Relaxed crystal structures

Sc2Au4ZnAl (P4/mmm), relaxed in r2SCAN:
{"group": "P4/mmm", "cell": {"a": 4.617, "c": 6.554}, "sites": [["Al", "1a", 0, 0, 0], ["Zn", "1d", 0.5, 0.5, 0.5], ["Sc", "1b", 0, 0, 0.5], ["Sc", "1c", 0.5, 0.5, 0], ["Au", "4i", 0, 0.5, 0.2479]]}

ScPt2Ga (Fm-3m), relaxed in r2SCAN:
{"group": "Fm-3m", "cell": {"a": 6.362}, "sites": [["Sc", "4a", 0, 0, 0], ["Ga", "4b", 0.5, 0.5, 0.5], ["Pt", "8c", 0.25, 0.25, 0.25]]}

Sc2Pd4GaGe (P4/mmm), relaxed in r2SCAN:
{"group": "P4/mmm", "cell": {"a": 4.482, "c": 6.347}, "sites": [["Ge", "1a", 0, 0, 0], ["Ga", "1d", 0.5, 0.5, 0.5], ["Sc", "1b", 0, 0, 0.5], ["Sc", "1c", 0.5, 0.5, 0], ["Pd", "4i", 0, 0.5, 0.2523]]}

Sc2Au4ZnAl (P-3m1), relaxed in r2SCAN:
{"group": "P-3m1", "cell": {"a": 4.412, "c": 8.645}, "sites": [["Al", "1a", 0, 0, 0], ["Zn", "1b", 0, 0, 0.5], ["Sc", "2d", "1/3", "2/3", 0.2551], ["Au", "2d", "1/3", "2/3", 0.5873], ["Au", "2d", "1/3", "2/3", 0.9142]]}

ScAu2Al (P63/mmc), relaxed in r2SCAN:
{"group": "P6_3/mmc", "cell": {"a": 4.421, "c": 8.645}, "sites": [["Sc", "2c", "1/3", "2/3", 0.25], ["Au", "4f", "1/3", "2/3", 0.5862], ["Al", "2a", 0, 0, 0]]}

Sc2Au4ZnAl (Pmma), relaxed in r2SCAN:
{"group": "Pmma", "cell": {"a": 8.63, "b": 4.417, "c": 7.647}, "sites": [["Al", "2a", 0, 0, 0], ["Zn", "2d", 0, 0.5, 0.5], ["Sc", "2e", 0.25, 0, 0.3357], ["Sc", "2f", 0.25, 0.5, 0.8301], ["Au", "4i", 0.5856, 0, 0.3309], ["Au", "4j", 0.5873, 0.5, 0.8359]]}

Sc2Pd3PtGa2 (Pn-3m), relaxed in r2SCAN:
{"group": "Pn-3m", "origin": 2, "cell": {"a": 6.341}, "sites": [["Pt", "2a", 0.25, 0.25, 0.25], ["Sc", "4b", 0, 0, 0], ["Ga", "4c", 0.5, 0.5, 0.5], ["Pd", "6d", 0.25, 0.75, 0.75]]}

Sc2Pd3PtGa2 (P3m1), relaxed in r2SCAN:
{"group": "P3m1", "cell": {"a": 4.271, "c": 8.609}, "sites": [["Ga", "1a", 0, 0, 0], ["Ga", "1a", 0, 0, 0.5029], ["Sc", "1b", "1/3", "2/3", 0.2483], ["Sc", "1c", "2/3", "1/3", 0.7434], ["Pt", "1b", "1/3", "2/3", 0.5839], ["Pd", "1b", "1/3", "2/3", 0.9128], ["Pd", "1c", "2/3", "1/3", 0.4076], ["Pd", "1c", "2/3", "1/3", 0.0818]]}

Sc2Pd3PtGa2 (Pmc21), relaxed in r2SCAN:
{"group": "Pmc2_1", "cell": {"a": 4.272, "b": 7.389, "c": 8.614}, "sites": [["Ga", "2a", 0, -0.0009, 0], ["Ga", "2b", 0.5, 0.5004, 0.0051], ["Sc", "2a", 0, 0.336, 0.2494], ["Sc", "2b", 0.5, 0.8303, 0.2457], ["Pt", "2a", 0, 0.3333, 0.586], ["Pd", "2a", 0, 0.3321, 0.9142], ["Pd", "2b", 0.5, 0.8341, 0.5834], ["Pd", "2b", 0.5, 0.8343, 0.9096]]}
